Relaxed crystal structures

TiAsH (P-6m2), relaxed in r2SCAN:
{"group": "P-6m2", "cell": {"a": 3.418, "c": 3.457}, "sites": [["Ti", "1a", 0, 0, 0], ["As", "1d", "1/3", "2/3", 0.5], ["H", "1e", "2/3", "1/3", 0]]}

Ti2SiAs (Cmcm), relaxed in r2SCAN:
{"group": "Cmcm", "cell": {"a": 3.527, "b": 20.119, "c": 3.583}, "sites": [["Ti", "4c", 0, 0.0665, 0.25], ["Ti", "4c", 0, 0.3338, 0.25], ["Si", "4c", 0, 0.4603, 0.25], ["As", "4c", 0, 0.1954, 0.25]]}

TiSiH (Cmcm), relaxed in r2SCAN:
{"group": "Cmcm", "cell": {"a": 3.411, "b": 10.062, "c": 3.614}, "sites": [["Ti", "4c", 0, 0.1471, 0.25], ["Si", "4c", 0, 0.4289, 0.25], ["H", "4c", 0, 0.7537, 0.25]]}
